Relaxed structures from a DFT study of a vacancy of O at the 180° domain wall on (100) in polar orthorhombic (Pca21) Hf0.5Zr0.5O2

They can include metastable forms and reference structures, such as a clean host or a free molecule. Learned potentials proposed many of the starting structures, and made any amorphous part.

The defect with the wall at one place (Hf32O127Zr32), relaxed in r2SCAN+rVV10:
191
Lattice="5.0629 5.039 0 -5.0629 5.039 0 -0.0854 -0.0874 41.9046" pbc="T T T"
Hf -4.959 4.945 0.155
Hf 0.104 4.945 0.155
O -2.83 5.792 0.58
O 2.234 5.791 0.58
O -1.236 3.437 1.249
O -1.236 8.476 1.249
O 1.28 3.603 1.359
O 1.28 8.642 1.359
O -0.479 0.809 1.917
O -0.479 5.848 1.917
Zr -2.427 4.914 2.438
Zr 2.636 4.915 2.438
Hf 0.06 2.579 2.771
Hf 0.06 7.618 2.771
O -3.112 6.663 3.224
O 1.951 6.663 3.223
O -1.181 3.951 3.85
O 3.882 3.951 3.85
O -3.733 3.939 3.989
O 1.33 3.939 3.989
O -0.606 1.575 4.51
O -0.606 6.614 4.51
Zr -2.467 2.566 5.053
Zr -2.467 7.605 5.053
Hf 0.063 4.905 5.393
Hf 0.063 9.944 5.393
O -3.158 5.882 5.877
O 1.905 5.882 5.876
O -1.198 3.537 6.455
O -1.198 8.576 6.455
O 1.317 3.539 6.618
O 1.317 8.578 6.618
O -0.624 0.868 7.136
O -0.624 5.907 7.136
Zr -2.477 4.915 7.68
Zr 2.586 4.915 7.68
Hf 0.049 2.572 8.016
Hf 0.049 7.611 8.016
O -3.174 6.635 8.508
O 1.889 6.635 8.508
O -1.21 3.937 9.076
O 3.852 3.937 9.076
O -3.758 3.942 9.241
O 1.305 3.942 9.241
O -0.634 1.571 9.766
O -0.634 6.609 9.766
Zr -2.492 2.562 10.305
Zr 2.571 2.562 10.305
Hf 0.041 4.904 10.642
Hf 0.041 9.943 10.642
O -3.178 5.875 11.132
O 1.885 5.875 11.132
O -1.222 3.54 11.701
O -1.222 8.579 11.701
O 1.292 3.53 11.855
O 1.292 8.568 11.855
O -0.63 0.856 12.409
O -0.629 5.895 12.41
Zr -2.501 4.909 12.929
Zr 2.562 4.909 12.929
Hf 0.035 2.573 13.265
Hf 0.035 7.612 13.265
O -3.157 6.662 13.735
O 1.906 6.662 13.735
O -1.242 3.916 14.332
O 3.821 3.916 14.332
O -3.79 3.965 14.448
O 1.273 3.965 14.447
O -0.548 1.614 15.087
O -0.548 6.653 15.087
Zr -2.522 2.554 15.544
Zr 2.54 2.555 15.544
Hf 0.052 4.885 15.871
Hf 0.052 9.924 15.871
O -2.904 5.738 16.251
O 2.159 5.737 16.251
O 1.174 3.33 17.015
O -1.343 3.662 17.005
O 1.174 8.369 17.016
O -1.342 8.7 17.005
O 0.153 0.727 17.736
O 0.154 5.767 17.736
Zr -2.74 4.903 18.158
Zr 2.323 4.904 18.159
Hf -0.183 2.568 18.482
Hf -0.183 7.607 18.483
O -2.152 6.7 18.888
O 2.91 6.702 18.888
O -3.98 3.979 19.574
O 1.082 3.98 19.572
O -1.435 3.93 19.693
O 3.628 3.93 19.692
O 0.449 1.614 20.247
O 0.449 6.654 20.25
Zr 2.336 2.579 20.762
Zr 2.337 7.619 20.763
Hf -0.187 4.916 21.099
Hf 4.878 4.914 21.097
O -2.049 5.88 21.568
O 3.016 5.879 21.564
O 1.069 3.545 22.163
O 1.071 8.583 22.171
O -1.448 3.551 22.322
O -1.443 8.585 22.322
O 0.484 0.87 22.849
O 0.484 5.913 22.855
Zr -2.72 4.922 23.39
Zr 2.345 4.922 23.383
Hf -0.19 2.579 23.721
Hf -0.185 7.625 23.722
O -2.022 6.646 24.216
O 3.027 6.64 24.214
O -3.991 3.945 24.789
O 1.072 3.946 24.77
O -1.451 3.94 24.948
O 3.621 3.954 24.945
O 0.499 1.589 25.465
O 0.49 6.619 25.499
Zr 2.346 2.593 26.01
Zr 2.338 7.583 26.035
Hf -0.205 4.919 26.325
Hf 4.902 4.916 26.345
O -2.014 5.896 26.823
O 3.068 5.874 26.839
O 1.083 3.638 27.394
O 1.081 8.587 27.419
O -1.435 3.529 27.56
O -1.426 8.57 27.561
O 0.554 0.912 28.064
Zr -2.655 4.938 28.629
Zr 2.384 4.939 28.63
Hf -0.138 7.624 28.948
Hf -0.145 2.596 28.958
O -1.964 6.65 29.462
O 3.095 6.654 29.451
O -3.946 3.948 30.015
O 1.116 3.943 30.016
O -1.4 3.947 30.198
O 3.675 3.936 30.197
O 0.576 6.579 30.633
O 0.55 1.578 30.696
Zr -2.666 2.57 31.242
Zr 2.396 2.574 31.248
Hf -0.13 4.912 31.58
Hf 4.933 4.918 31.578
O -1.958 5.899 32.081
O 3.096 5.892 32.077
O 1.122 3.552 32.641
O 1.12 8.585 32.632
O -1.393 3.547 32.811
O -1.394 8.588 32.816
O 0.558 0.881 33.326
O 0.559 5.931 33.308
Zr -2.661 4.923 33.87
Zr 2.403 4.924 33.87
Hf -0.131 2.579 34.207
Hf -0.132 7.62 34.206
O -1.967 6.641 34.706
O 3.096 6.643 34.704
O -3.937 3.944 35.263
O 1.125 3.945 35.263
O -1.39 3.952 35.429
O 3.673 3.952 35.431
O 0.547 1.579 35.962
O 0.549 6.615 35.957
Zr -2.662 2.573 36.493
Zr 2.401 2.573 36.494
Hf -0.129 4.913 36.834
Hf 4.934 4.913 36.835
O -1.977 5.882 37.327
O 3.086 5.882 37.326
O 1.129 3.552 37.895
O 1.129 8.591 37.894
O -1.392 3.528 38.029
O -1.392 8.568 38.03
O 0.508 0.848 38.618
O 0.508 5.888 38.617
Zr -2.64 4.911 39.114
Zr 2.423 4.911 39.114
Hf -0.159 2.58 39.45
Hf -0.159 7.619 39.45
O -2.114 6.714 39.912
O 2.949 6.714 39.912
O -3.861 3.861 40.527
O 1.202 3.861 40.527
O -1.317 4.072 40.63
O 3.746 4.072 40.63
O 0.18 1.667 41.266
O 0.181 6.706 41.265
Zr -2.652 2.53 41.732
Zr 2.411 2.53 41.732

The defect with the wall at one place (Hf32O127Zr32), relaxed in r2SCAN+rVV10:
191
Lattice="5.0629 5.039 0 -5.0629 5.039 0 -0.0854 -0.0874 41.9046" pbc="T T T"
Hf -4.94 4.934 0.16
Hf 0.122 4.934 0.16
O -2.81 5.784 0.586
O 2.253 5.784 0.586
O -1.211 3.43 1.252
O -1.211 8.469 1.253
O 1.305 3.594 1.363
O 1.305 8.633 1.363
O -0.455 0.802 1.922
O -0.455 5.841 1.923
Zr -2.399 4.906 2.444
Zr 2.664 4.906 2.443
Hf 0.09 2.57 2.776
Hf 0.09 7.608 2.776
O -3.081 6.657 3.23
O 1.982 6.655 3.23
O -1.146 3.944 3.852
O 3.916 3.944 3.854
O -3.698 3.932 3.994
O 1.364 3.932 3.995
O -0.571 1.567 4.515
O -0.57 6.608 4.519
Zr -2.427 2.56 5.058
Zr -2.429 7.601 5.059
Hf 0.106 4.901 5.399
Hf 0.103 9.938 5.397
O -3.118 5.876 5.881
O 1.948 5.876 5.885
O -1.152 3.532 6.453
O -1.154 8.571 6.46
O 1.365 3.536 6.623
O 1.36 8.57 6.623
O -0.577 0.862 7.142
O -0.576 5.905 7.148
Zr -2.43 4.909 7.682
Zr 2.635 4.91 7.69
Hf 0.107 2.564 8.02
Hf 0.101 7.611 8.021
O -3.116 6.624 8.52
O 1.933 6.63 8.521
O -1.154 3.931 9.065
O 3.909 3.93 9.085
O -3.704 3.941 9.246
O 1.368 3.926 9.248
O -0.587 1.573 9.762
O -0.577 6.604 9.796
Zr -2.431 2.58 10.31
Zr -2.422 7.571 10.335
Hf 0.121 4.907 10.624
Hf 0.077 9.943 10.644
O -3.156 5.865 11.141
O 1.927 5.886 11.125
O -1.168 3.629 11.692
O -1.165 8.577 11.718
O 1.35 3.519 11.861
O 1.342 8.56 11.863
O -0.641 0.903 12.363
Zr -2.469 4.93 12.93
Zr 2.569 4.929 12.93
Hf 0.052 7.614 13.248
Hf 0.06 2.586 13.258
O -3.183 6.644 13.755
O 1.877 6.64 13.763
O -1.202 3.934 14.315
O 3.86 3.94 14.315
O -3.76 3.926 14.499
O 1.315 3.938 14.5
O -0.663 6.57 14.932
O -0.639 1.569 14.996
Zr -2.481 2.565 15.549
Zr -2.483 7.601 15.543
Hf 0.045 4.905 15.88
Hf 0.044 9.949 15.877
O -3.186 5.887 16.38
O 1.869 5.893 16.383
O -1.208 3.545 16.94
O -1.206 8.578 16.932
O 1.307 3.542 17.115
O 1.308 8.584 17.12
O -0.648 0.876 17.624
O -0.649 5.926 17.605
Zr -2.488 4.919 18.172
Zr 2.575 4.918 18.172
Hf 0.043 2.572 18.507
Hf 0.044 7.614 18.506
O -3.188 6.634 19.008
O 1.875 6.631 19.009
O -1.211 3.941 19.562
O 3.851 3.939 19.562
O -3.759 3.941 19.74
O 1.304 3.942 19.739
O -0.645 6.606 20.247
O -0.643 1.57 20.252
Zr -2.489 2.567 20.799
Zr 2.574 2.567 20.799
Hf -5.02 4.911 21.133
Hf 0.043 4.911 21.133
O -3.184 5.887 21.632
O 1.879 5.887 21.632
O -1.213 3.546 22.191
O -1.213 8.585 22.19
O 1.302 3.54 22.36
O 1.302 8.58 22.361
O -0.637 0.874 22.885
O -0.637 5.914 22.883
Zr -2.49 4.918 23.424
Zr 2.572 4.918 23.424
Hf 0.045 2.576 23.76
Hf 0.045 7.615 23.76
O -3.174 6.645 24.253
O 1.889 6.645 24.253
O -1.214 3.941 24.818
O 3.849 3.941 24.818
O -3.762 3.951 24.974
O 1.301 3.951 24.974
O -0.619 1.585 25.529
O -0.62 6.624 25.529
Zr -2.489 2.573 26.047
Zr 2.574 2.573 26.047
Hf -5.013 4.909 26.384
Hf 0.05 4.909 26.384
O -3.141 5.857 26.854
O 1.922 5.857 26.854
O -1.223 3.564 27.449
O -1.223 8.603 27.449
O 1.292 3.516 27.566
O 1.292 8.555 27.566
O -0.526 0.827 28.207
O -0.526 5.866 28.207
Zr -2.499 4.925 28.662
Zr 2.564 4.925 28.662
Hf 0.076 2.595 28.991
Hf 0.076 7.633 28.991
O -2.877 6.782 29.369
O 2.186 6.782 29.369
O -1.313 3.82 30.123
O 3.75 3.82 30.123
O -3.86 4.15 30.135
O 1.203 4.149 30.135
O 0.183 1.714 30.856
O 0.183 6.753 30.856
Zr -2.706 2.576 31.276
Zr 2.357 2.576 31.276
Hf -0.149 4.912 31.602
Hf 4.914 4.912 31.602
O -2.119 5.816 32.004
O 2.944 5.816 32.004
O 1.122 3.5 32.693
O 1.122 8.539 32.694
O -1.396 3.548 32.807
O -1.396 8.587 32.808
O 0.486 0.824 33.369
O 0.486 5.863 33.369
Zr -2.683 4.901 33.88
Zr 2.38 4.901 33.88
Hf -0.143 2.566 34.217
Hf -0.143 7.605 34.217
O -2.007 6.642 34.68
O 3.056 6.642 34.68
O -3.943 3.934 35.289
O 1.12 3.934 35.289
O -1.396 3.935 35.432
O 3.667 3.936 35.432
O 0.527 1.573 35.975
O 0.527 6.612 35.975
Zr -2.668 2.558 36.499
Zr 2.395 2.558 36.499
Hf -0.129 4.895 36.842
Hf -0.129 9.934 36.842
O -1.985 5.862 37.321
O 3.077 5.863 37.321
O 1.134 3.535 37.907
O 1.134 8.574 37.907
O -1.388 3.512 38.033
O -1.388 8.551 38.033
O 0.508 0.83 38.624
O 0.508 5.869 38.624
Zr -2.633 4.898 39.118
Zr 2.43 4.898 39.118
Hf -0.149 2.567 39.456
Hf -0.149 7.606 39.456
O -2.107 6.702 39.913
O 2.956 6.702 39.913
O -3.846 3.848 40.535
O 1.217 3.848 40.536
O -1.303 4.061 40.633
O 3.76 4.061 40.633
O 0.188 1.655 41.271
O 0.187 6.694 41.271
Zr -2.63 2.521 41.738
Zr 2.433 2.521 41.738

The defect with the wall at one place (Hf32O127Zr32), relaxed in r2SCAN+rVV10:
191
Lattice="5.0629 5.039 0 -5.0629 5.039 0 -0.0854 -0.0874 41.9046" pbc="T T T"
Hf -4.964 4.944 0.159
Hf 0.099 4.944 0.159
O -2.837 5.79 0.585
O 2.227 5.79 0.585
O -1.242 3.435 1.253
O -1.242 8.474 1.253
O 1.274 3.602 1.363
O 1.274 8.641 1.363
O -0.486 0.808 1.921
O -0.486 5.847 1.92
Zr -2.433 4.913 2.442
Zr 2.63 4.913 2.442
Hf 0.054 2.577 2.775
Hf 0.054 7.616 2.775
O -3.119 6.662 3.228
O 1.944 6.662 3.228
O -1.186 3.949 3.854
O 3.876 3.949 3.854
O -3.739 3.937 3.994
O 1.324 3.937 3.994
O -0.612 1.574 4.514
O -0.612 6.613 4.514
Zr -2.473 2.564 5.057
Zr -2.473 7.603 5.057
Hf 0.057 4.904 5.397
Hf 0.057 9.943 5.397
O -3.164 5.88 5.881
O 1.899 5.88 5.881
O -1.204 3.535 6.459
O -1.204 8.574 6.459
O 1.311 3.537 6.622
O 1.311 8.576 6.622
O -0.63 0.866 7.14
O -0.63 5.905 7.14
Zr -2.483 4.913 7.684
Zr 2.58 4.913 7.684
Hf 0.043 2.57 8.02
Hf 0.043 7.609 8.02
O -3.18 6.633 8.512
O 1.883 6.633 8.512
O -1.217 3.935 9.081
O 3.846 3.935 9.081
O -3.764 3.939 9.245
O 1.299 3.94 9.245
O -0.64 1.568 9.77
O -0.64 6.608 9.77
Zr -2.498 2.56 10.309
Zr 2.565 2.56 10.309
Hf 0.035 4.902 10.646
Hf 0.035 9.941 10.646
O -3.184 5.872 11.136
O 1.879 5.872 11.136
O -1.228 3.538 11.706
O -1.228 8.576 11.706
O 1.286 3.527 11.859
O 1.286 8.566 11.859
O -0.635 0.854 12.414
O -0.636 5.893 12.414
Zr -2.507 4.906 12.933
Zr 2.556 4.906 12.933
Hf 0.028 2.571 13.27
Hf 0.029 7.609 13.27
O -3.164 6.66 13.739
O 1.9 6.661 13.739
O -1.247 3.914 14.336
O 3.816 3.913 14.336
O -3.796 3.963 14.452
O 1.267 3.964 14.45
O -0.554 1.612 15.091
O -0.554 6.649 15.091
Zr -2.528 2.554 15.547
Zr 2.533 2.55 15.547
Hf 0.048 4.883 15.877
Hf 0.046 9.922 15.875
O -2.915 5.736 16.258
O 2.157 5.734 16.252
O 1.167 3.326 17.015
O -1.35 3.664 17.009
O 1.169 8.367 17.021
O -1.345 8.69 17.008
O 0.14 0.721 17.743
O 0.156 5.768 17.746
Zr -2.748 4.901 18.167
Zr 2.323 4.899 18.158
Hf -0.195 2.565 18.485
Hf -0.187 7.608 18.487
O -2.152 6.699 18.894
O 2.894 6.694 18.896
O -3.985 3.972 19.583
O 1.077 3.975 19.563
O -1.447 3.919 19.692
O 3.626 3.932 19.691
O 0.444 1.624 20.25
O 0.434 6.652 20.285
Zr 2.33 2.598 20.764
Zr 2.321 7.59 20.788
Hf -0.215 4.914 21.079
Hf 4.892 4.914 21.1
O -2.052 5.878 21.543
O 3.033 5.86 21.564
O 1.073 3.631 22.16
O 1.073 8.58 22.186
O -1.444 3.528 22.306
O -1.435 8.571 22.31
O 0.53 0.902 22.825
Zr -2.666 4.938 23.377
Zr 2.372 4.938 23.38
Hf -0.155 2.598 23.71
Hf -0.149 7.626 23.703
O -1.986 6.657 24.204
O 3.077 6.658 24.195
O 1.108 3.949 24.771
O -3.954 3.954 24.772
O -1.409 3.949 24.947
O 3.665 3.937 24.948
O 0.561 6.584 25.386
O 0.536 1.584 25.45
Zr -2.676 2.573 25.993
Zr 2.384 2.575 25.999
Hf -0.14 4.913 26.331
Hf 4.925 4.92 26.329
O -1.968 5.901 26.83
O 3.087 5.895 26.827
O 1.113 3.553 27.393
O 1.111 8.585 27.384
O -1.402 3.551 27.564
O -1.403 8.592 27.569
O 0.552 0.883 28.074
O 0.552 5.933 28.056
Zr -2.671 4.925 28.622
Zr 2.393 4.926 28.622
Hf -0.138 2.58 28.957
Hf -0.139 7.621 28.956
O -1.969 6.638 29.458
O 3.093 6.641 29.457
O -3.945 3.945 30.012
O 1.117 3.947 30.013
O -1.399 3.947 30.189
O 3.664 3.947 30.191
O 0.55 1.576 30.701
O 0.552 6.612 30.696
Zr -2.668 2.571 31.249
Zr 2.395 2.572 31.25
Hf -0.136 4.917 31.583
Hf 4.927 4.917 31.583
O -1.97 5.894 32.084
O 3.093 5.893 32.084
O 1.12 3.551 32.64
O 1.119 8.589 32.639
O -1.396 3.546 32.813
O -1.396 8.585 32.814
O 0.549 0.88 33.33
O 0.549 5.92 33.329
Zr -2.666 4.922 33.875
Zr 2.397 4.922 33.875
Hf -0.136 2.579 34.21
Hf -0.136 7.618 34.21
O -1.974 6.643 34.708
O 3.089 6.643 34.708
O -3.941 3.942 35.268
O 1.121 3.943 35.268
O -1.394 3.951 35.433
O 3.668 3.951 35.433
O 0.542 1.577 35.965
O 0.542 6.616 35.965
Zr -2.667 2.572 36.498
Zr 2.396 2.572 36.498
Hf -0.133 4.912 36.839
Hf 4.93 4.912 36.839
O -1.983 5.88 37.33
O 3.08 5.88 37.33
O 1.124 3.551 37.899
O 1.124 8.59 37.899
O -1.397 3.527 38.033
O -1.397 8.566 38.033
O 0.502 0.847 38.622
O 0.502 5.886 38.622
Zr -2.645 4.91 39.118
Zr 2.418 4.91 39.117
Hf -0.164 2.579 39.454
Hf -0.164 7.618 39.455
O -2.119 6.713 39.916
O 2.943 6.713 39.916
O -3.866 3.86 40.532
O 1.197 3.86 40.532
O -1.322 4.071 40.633
O 3.741 4.071 40.633
O 0.175 1.666 41.27
O 0.176 6.705 41.269
Zr -2.657 2.529 41.736
Zr 2.405 2.529 41.737

The defect with the wall at one place (Hf32O127Zr32), relaxed in r2SCAN+rVV10:
191
Lattice="5.0629 5.039 0 -5.0629 5.039 0 -0.0854 -0.0874 41.9046" pbc="T T T"
Hf -4.964 4.945 0.159
Hf 0.099 4.945 0.159
O -2.836 5.792 0.585
O 2.228 5.792 0.585
O -1.24 3.438 1.253
O -1.24 8.477 1.253
O 1.276 3.604 1.363
O 1.276 8.642 1.363
O -0.484 0.81 1.921
O -0.484 5.849 1.921
Zr -2.431 4.915 2.443
Zr 2.632 4.916 2.443
Hf 0.056 2.579 2.775
Hf 0.056 7.618 2.775
O -3.116 6.664 3.229
O 1.947 6.664 3.229
O -1.183 3.953 3.854
O 3.88 3.953 3.854
O -3.736 3.94 3.994
O 1.327 3.94 3.994
O -0.61 1.577 4.515
O -0.61 6.616 4.515
Zr -2.469 2.568 5.058
Zr -2.469 7.607 5.058
Hf 0.061 4.908 5.397
Hf 0.062 9.947 5.397
O -3.161 5.886 5.882
O 1.902 5.885 5.882
O -1.2 3.541 6.459
O -1.2 8.58 6.459
O 1.317 3.543 6.625
O 1.317 8.582 6.625
O -0.627 0.872 7.139
O -0.627 5.911 7.139
Zr -2.478 4.919 7.686
Zr 2.585 4.919 7.686
Hf 0.048 2.575 8.021
Hf 0.048 7.614 8.021
O -3.177 6.637 8.516
O 1.886 6.637 8.516
O -1.21 3.942 9.08
O 3.853 3.942 9.081
O -3.758 3.944 9.251
O 1.305 3.944 9.25
O -0.64 1.573 9.765
O -0.64 6.612 9.765
Zr -2.49 2.567 10.312
Zr 2.572 2.567 10.312
Hf 0.039 4.911 10.647
Hf 0.039 9.95 10.647
O -3.187 5.887 11.143
O 1.876 5.887 11.143
O -1.221 3.546 11.706
O -1.221 8.585 11.706
O 1.294 3.54 11.873
O 1.294 8.579 11.874
O -0.645 0.873 12.397
O -0.645 5.913 12.398
Zr -2.501 4.919 12.937
Zr 2.561 4.919 12.937
Hf 0.032 2.577 13.274
Hf 0.032 7.616 13.274
O -3.188 6.645 13.765
O 1.876 6.646 13.764
O -1.23 3.941 14.332
O 3.833 3.941 14.333
O -3.779 3.951 14.489
O 1.283 3.952 14.486
O -0.638 1.585 15.043
O -0.637 6.624 15.044
Zr -2.508 2.573 15.561
Zr 2.554 2.571 15.561
Hf 0.028 4.908 15.898
Hf 0.028 9.947 15.899
O -3.164 5.856 16.368
O 1.9 5.856 16.365
O -1.249 3.568 16.961
O -1.244 8.6 16.963
O 1.267 3.514 17.074
O 1.265 8.553 17.084
O -0.557 0.828 17.723
O -0.549 5.864 17.732
Zr -2.528 4.926 18.18
Zr 2.535 4.924 18.172
Hf 0.046 2.598 18.5
Hf 0.052 7.633 18.508
O -2.903 6.785 18.881
O 2.137 6.775 18.883
O -1.353 3.805 19.632
O 3.719 3.811 19.636
O -3.894 4.152 19.649
O 1.167 4.153 19.633
O 0.166 1.727 20.369
O 0.18 6.757 20.411
Zr 2.306 2.598 20.787
Zr 2.293 7.589 20.809
Hf -0.21 4.916 21.095
Hf 4.892 4.92 21.112
O -2.148 5.823 21.484
O 2.932 5.803 21.506
O 1.073 3.592 22.191
O 1.079 8.549 22.218
O -1.441 3.533 22.299
O -1.433 8.581 22.307
O 0.492 0.864 22.854
Zr -2.676 4.922 23.375
Zr 2.36 4.921 23.381
Hf -0.166 2.588 23.712
Hf -0.162 7.619 23.704
O -2.019 6.661 24.182
O 3.047 6.659 24.171
O -3.961 3.95 24.784
O 1.098 3.945 24.78
O -1.418 3.937 24.944
O 3.656 3.927 24.945
O 0.541 6.58 25.388
O 0.513 1.584 25.458
Zr 2.372 2.566 25.997
Zr 2.375 7.604 25.99
Hf -0.148 4.903 26.331
Hf 4.916 4.909 26.329
O -1.982 5.889 26.822
O 3.071 5.883 26.819
O 1.105 3.542 27.396
O 1.104 8.573 27.388
O -1.41 3.542 27.562
O -1.411 8.583 27.567
O 0.54 0.872 28.076
O 0.54 5.922 28.056
Zr -2.678 4.917 28.621
Zr 2.385 4.919 28.62
Hf -0.145 2.572 28.956
Hf -0.146 7.614 28.956
O -1.978 6.631 29.455
O 3.084 6.634 29.454
O -3.951 3.94 30.013
O 1.111 3.941 30.013
O -1.405 3.941 30.188
O 3.658 3.941 30.19
O 0.542 1.57 30.701
O 0.544 6.606 30.695
Zr -2.674 2.566 31.248
Zr 2.388 2.566 31.249
Hf -0.141 4.91 31.582
Hf 4.922 4.911 31.583
O -1.976 5.888 32.082
O 3.087 5.887 32.082
O 1.115 3.545 32.64
O 1.115 8.584 32.639
O -1.401 3.541 32.812
O -1.401 8.58 32.813
O 0.544 0.875 33.329
O 0.544 5.915 33.328
Zr -2.67 4.918 33.874
Zr 2.393 4.918 33.874
Hf -0.14 2.574 34.209
Hf -0.14 7.613 34.209
O -1.978 6.639 34.707
O 3.085 6.639 34.707
O -3.945 3.939 35.267
O 1.118 3.939 35.267
O -1.397 3.948 35.432
O 3.666 3.948 35.432
O 0.539 1.575 35.964
O 0.539 6.613 35.964
Zr -2.669 2.57 36.497
Zr 2.394 2.57 36.497
Hf -0.136 4.909 36.838
Hf 4.927 4.909 36.838
O -1.985 5.878 37.329
O 3.078 5.878 37.329
O 1.123 3.55 37.898
O 1.123 8.589 37.898
O -1.399 3.525 38.032
O -1.399 8.564 38.033
O 0.501 0.846 38.621
O 0.501 5.885 38.621
Zr -2.646 4.91 39.117
Zr 2.417 4.909 39.117
Hf -0.165 2.578 39.454
Hf -0.165 7.617 39.454
O -2.12 6.713 39.916
O 2.942 6.713 39.916
O -3.866 3.86 40.532
O 1.197 3.86 40.532
O -1.322 4.071 40.633
O 3.741 4.071 40.633
O 0.173 1.667 41.269
O 0.175 6.705 41.269
Zr -2.656 2.53 41.736
Zr 2.407 2.53 41.736

The defect with the wall at one place (Hf32O127Zr32), relaxed in r2SCAN+rVV10:
191
Lattice="5.0629 5.039 0 -5.0629 5.039 0 -0.0854 -0.0874 41.9046" pbc="T T T"
Hf -4.958 4.944 0.159
Hf 0.105 4.944 0.159
O -2.83 5.791 0.585
O 2.233 5.79 0.585
O -1.235 3.435 1.253
O -1.235 8.474 1.253
O 1.281 3.602 1.363
O 1.281 8.641 1.363
O -0.479 0.808 1.92
O -0.479 5.847 1.92
Zr -2.425 4.912 2.442
Zr 2.638 4.912 2.442
Hf 0.062 2.577 2.775
Hf 0.062 7.616 2.775
O -3.111 6.661 3.228
O 1.952 6.661 3.228
O -1.177 3.949 3.853
O 3.885 3.949 3.853
O -3.73 3.936 3.994
O 1.333 3.936 3.994
O -0.604 1.573 4.513
O -0.604 6.612 4.513
Zr -2.463 2.563 5.057
Zr -2.463 7.602 5.057
Hf 0.068 4.903 5.396
Hf 0.067 9.942 5.396
O -3.155 5.88 5.881
O 1.908 5.88 5.881
O -1.193 3.535 6.457
O -1.193 8.574 6.457
O 1.323 3.538 6.623
O 1.323 8.577 6.623
O -0.621 0.866 7.137
O -0.621 5.905 7.137
Zr -2.471 4.912 7.685
Zr 2.592 4.912 7.685
Hf 0.055 2.568 8.019
Hf 0.055 7.607 8.019
O -3.172 6.629 8.514
O 1.891 6.629 8.514
O -1.203 3.933 9.078
O 3.86 3.933 9.078
O -3.75 3.935 9.25
O 1.313 3.935 9.25
O -0.635 1.563 9.761
O -0.635 6.602 9.761
Zr -2.483 2.557 10.311
Zr -2.483 7.596 10.311
Hf 0.046 4.903 10.644
Hf 0.046 9.941 10.644
O -3.183 5.879 11.143
O 1.88 5.879 11.142
O -1.213 3.536 11.702
O -1.213 8.575 11.702
O 1.302 3.533 11.875
O 1.303 8.572 11.876
O -0.645 0.866 12.387
O -0.645 5.905 12.388
Zr -2.493 4.908 12.937
Zr 2.57 4.909 12.937
Hf 0.036 2.565 13.27
Hf 0.036 7.604 13.271
O -3.191 6.627 13.767
O 1.872 6.627 13.768
O -1.222 3.928 14.328
O 3.84 3.928 14.328
O -3.77 3.934 14.498
O 1.292 3.934 14.498
O -0.649 1.561 15.018
O -0.649 6.599 15.019
Zr -2.502 2.554 15.561
Zr 2.56 2.555 15.561
Hf 0.03 4.897 15.897
Hf 0.03 9.938 15.898
O -3.191 5.869 16.389
O 1.871 5.868 16.391
O -1.23 3.533 16.953
O -1.23 8.572 16.953
O 1.281 3.521 17.116
O 1.285 8.56 17.113
O -0.642 0.853 17.664
O -0.646 5.892 17.662
Zr -2.506 4.903 18.183
Zr 2.553 4.897 18.187
Hf 0.027 2.567 18.528
Hf 0.028 7.604 18.516
O -3.182 6.647 19
O 1.885 6.638 18.999
O -1.243 3.909 19.58
O 3.821 3.907 19.582
O -3.787 3.948 19.698
O 1.273 3.951 19.719
O -0.611 1.58 20.345
O -0.564 6.649 20.341
Zr -2.54 2.551 20.795
Zr 2.55 2.559 20.802
Hf -4.981 4.889 21.125
Hf 0.029 4.899 21.143
O -2.919 5.725 21.476
O 1.978 5.783 21.577
O -1.334 3.634 22.236
O 3.722 3.706 22.239
O 1.182 3.35 22.281
O 1.17 8.355 22.276
O 0.169 0.739 22.982
Zr -2.666 4.926 23.38
Zr 2.359 4.903 23.425
Hf -0.154 2.572 23.73
Hf -0.19 7.641 23.734
O -2.138 6.742 24.139
O 2.94 6.71 24.125
O -3.939 3.991 24.826
O 1.119 3.984 24.831
O -1.394 3.926 24.94
O 3.672 3.924 24.946
O 0.494 6.608 25.387
O 0.477 1.626 25.5
Zr -2.692 2.585 25.987
Zr 2.363 2.578 26.016
Hf -0.148 4.905 26.34
Hf 4.924 4.92 26.339
O -2.002 5.882 26.804
O 3.049 5.881 26.799
O 1.105 3.546 27.422
O 1.105 8.574 27.404
O -1.408 3.549 27.562
O -1.408 8.594 27.568
O 0.533 0.872 28.089
O 0.531 5.928 28.06
Zr -2.677 4.921 28.625
Zr 2.384 4.929 28.621
Hf -0.143 2.582 28.964
Hf -0.144 7.625 28.961
O -1.983 6.642 29.451
O 3.08 6.646 29.452
O -3.948 3.95 30.022
O 1.114 3.954 30.023
O -1.402 3.949 30.19
O 3.66 3.949 30.191
O 0.541 1.582 30.707
O 0.543 6.616 30.7
Zr -2.672 2.572 31.251
Zr 2.391 2.574 31.25
Hf -0.137 4.917 31.586
Hf 4.925 4.917 31.586
O -1.975 5.893 32.082
O 3.087 5.893 32.083
O 1.119 3.55 32.645
O 1.118 8.588 32.644
O -1.397 3.546 32.813
O -1.397 8.586 32.814
O 0.545 0.879 33.333
O 0.546 5.919 33.331
Zr -2.666 4.923 33.876
Zr 2.397 4.922 33.877
Hf -0.136 2.58 34.212
Hf -0.136 7.619 34.212
O -1.974 6.644 34.708
O 3.088 6.644 34.708
O -3.941 3.943 35.27
O 1.122 3.944 35.27
O -1.393 3.952 35.433
O 3.669 3.952 35.433
O 0.542 1.579 35.966
O 0.543 6.617 35.966
Zr -2.665 2.572 36.499
Zr 2.398 2.572 36.499
Hf -0.131 4.912 36.839
Hf 4.932 4.912 36.839
O -1.981 5.88 37.33
O 3.082 5.881 37.33
O 1.127 3.551 37.9
O 1.127 8.59 37.9
O -1.394 3.527 38.033
O -1.394 8.566 38.033
O 0.505 0.847 38.622
O 0.506 5.886 38.622
Zr -2.641 4.91 39.118
Zr 2.422 4.91 39.118
Hf -0.16 2.579 39.455
Hf -0.16 7.618 39.455
O -2.115 6.713 39.916
O 2.948 6.713 39.916
O -3.861 3.86 40.532
O 1.202 3.86 40.532
O -1.317 4.071 40.633
O 3.746 4.071 40.633
O 0.18 1.666 41.269
O 0.18 6.705 41.269
Zr -2.652 2.529 41.737
Zr 2.411 2.529 41.737
